Relaxed surfaces of KIrSe2 (P-3m1)

Miller indices refer to the conventional cell with roughly a = 3.9 Å, c = 7.2 Å. A slab's termination, or an adsorbate's site, needn't be the most stable one. Unless it was free, the lattice is the bulk crystal's, which may come from another functional.

A (0001) slab (4 Ir, 4 K and 8 Se atoms), relaxed in r2SCAN:
16
Lattice="3.8576 0 0 0 6.6816 0 0 0 29.9504" pbc="T T F"
K 0 6.658 8.058
Se 0 2.252 10.152
Se 1.929 5.545 10.186
Ir 0 0.007 11.374
Ir 1.929 3.332 11.374
Se 1.929 1.119 12.574
Se 0 4.446 12.595
K 0 0.001 14.971
K 1.929 3.34 14.98
Se 0 2.222 17.377
Se 1.929 5.576 17.356
Ir 0 0.009 18.577
Ir 1.929 3.333 18.576
Se 1.929 1.089 19.798
Se 0 4.477 19.764
K 1.929 3.364 21.893

A (0001) slab (2 Ir, 2 K and 4 Se atoms), relaxed in r2SCAN with the first 3 atoms held:
8
Lattice="3.8576 0 0 -1.9288 3.3408 0 0 0 27.5593" pbc="T T F"
K 0 0 12.584
Se 0 2.227 14.975
Ir 0 0 16.182
Se 0 2.227 7.842
Ir 0 0 9.003
Se 1.929 1.114 10.251
Se 1.929 1.114 17.389
K 0 0 19.714

A (10-10) slab (5 Ir, 5 K and 10 Se atoms), relaxed in r2SCAN:
20
Lattice="3.8576 0 0 0 7.1952 0 0 0 31.1504" pbc="T T F"
Se 0 5.045 7.971
K 1.929 0.401 8.184
Ir 1.929 3.904 9.014
Se 0 2.513 9.924
Se 1.929 4.816 11.233
K 0 0.07 12.013
Ir 0 3.618 12.256
Se 1.929 2.371 13.357
Se 0 4.806 14.468
K 1.929 0 15.575
Ir 1.929 3.598 15.575
Se 0 2.389 16.682
Se 1.929 4.825 17.793
Ir 0 3.577 18.894
K 0 7.125 19.137
Se 1.929 2.379 19.917
Se 0 4.682 21.226
Ir 1.929 3.291 22.137
K 1.929 6.794 22.966
Se 0 2.15 23.179

A (10-11) slab (10 Ir, 10 K and 20 Se atoms), relaxed in r2SCAN:
40
Lattice="7.7152 0 0 1.9288 7.933 0 0 0 30.7105" pbc="T T F"
K 7.719 0.211 7.639
Se 1.926 4.838 8.817
Se 5.785 4.789 8.786
Ir 3.861 3.36 9.432
Ir 7.704 3.365 9.43
Se 1.932 1.765 9.781
Se 5.778 1.77 9.782
K 3.92 6.615 10.636
K 7.651 6.62 10.638
Se 3.856 3.397 11.837
Se 7.717 3.386 11.838
Ir 1.928 1.882 12.344
Ir 5.788 1.882 12.341
Se 3.858 0.301 12.833
Se 7.715 0.297 12.819
K 5.786 5.146 13.797
K 1.929 5.155 13.78
Se 1.928 2.017 14.873
Se 5.788 2.017 14.873
Ir 7.715 0.447 15.351
Ir 3.858 0.452 15.359
Se 3.859 6.814 15.837
Se 7.714 6.814 15.838
K 3.857 3.677 16.931
K 7.716 3.685 16.913
Se 3.858 0.602 17.892
Se 7.715 0.597 17.878
Ir 3.859 6.95 18.367
Ir 7.714 6.95 18.369
Se 1.93 5.434 18.873
Se 5.784 5.445 18.873
K 1.867 2.217 20.075
K 5.851 2.212 20.073
Se 3.855 7.066 20.929
Se 7.724 7.061 20.928
Ir 1.925 5.472 21.279
Ir 5.798 5.467 21.281
Se 3.86 3.993 21.893
Se 7.717 4.042 21.924
K 3.854 0.687 23.071

A (10-12) slab (6 Ir, 6 K and 12 Se atoms), relaxed in r2SCAN:
24
Lattice="3.8576 0 0 0 9.8191 0 0 0 27.8102" pbc="T T F"
K 0 5.451 7.642
Se 0 8.65 7.793
Se 0 2.047 7.863
Ir 1.929 0.445 7.988
K 1.929 3.04 10.224
Se 1.929 6.274 10.203
Ir 0 7.937 10.255
Se 1.929 9.521 10.267
K 0 0.75 12.676
Se 0 3.99 12.686
Ir 1.929 5.623 12.676
Se 0 7.265 12.699
Se 1.929 1.733 15.111
Ir 0 3.374 15.134
Se 1.929 5.008 15.124
K 1.929 8.247 15.134
Se 0 9.296 17.544
Ir 1.929 1.061 17.555
Se 0 2.723 17.607
K 0 5.958 17.586
Ir 0 8.552 19.823
Se 1.929 6.95 19.948
Se 1.929 0.348 20.017
K 1.929 3.546 20.168
